Relaxed surfaces of MgSe (Fm-3m)

Miller indices refer to the conventional cell with roughly a = 5.5 Å. A slab's termination, or an adsorbate's site, needn't be the most stable one. Unless it was free, the lattice is the bulk crystal's, which may come from another functional.

A (111) slab (10 Mg and 10 Se atoms), relaxed in r2SCAN:
20
Lattice="3.8665 0 0 0 6.697 0 0 0 30.1049" pbc="T T F"
Se 0 1.83 7.154
Mg 1.933 2.838 8.444
Mg 0 0.187 9.007
Se 0 4.497 10.053
Se 1.933 1.128 10.525
Mg 1.933 5.497 11.79
Mg 0 2.262 11.973
Se 1.933 3.389 13.437
Se 0 6.667 13.51
Mg 1.933 1.116 15.052
Mg 0 4.465 15.052
Se 0 2.263 16.595
Se 1.933 5.54 16.668
Mg 0 6.667 18.132
Mg 1.933 3.433 18.315
Se 1.933 1.104 19.58
Se 0 4.433 20.052
Mg 0 2.045 21.098
Mg 1.933 6.092 21.661
Se 0 0.402 22.951

A (100) slab (8 Mg and 8 Se atoms), relaxed in r2SCAN with the first 4 atoms held:
16
Lattice="3.8665 0 0 0 3.8665 0 0 0 33.4582" pbc="T T F"
Mg 0 0 15.362
Se 1.933 1.933 15.362
Se 0 0 18.096
Mg 1.933 1.933 18.096
Se 0 0 7.059
Mg 1.933 1.933 7.303
Mg 0 0 9.809
Se 1.933 1.933 9.921
Se 0 0 12.614
Mg 1.933 1.933 12.651
Mg 0 0 20.807
Se 1.933 1.933 20.844
Se 0 0 23.537
Mg 1.933 1.933 23.65
Mg 0 0 26.155
Se 1.933 1.933 26.399
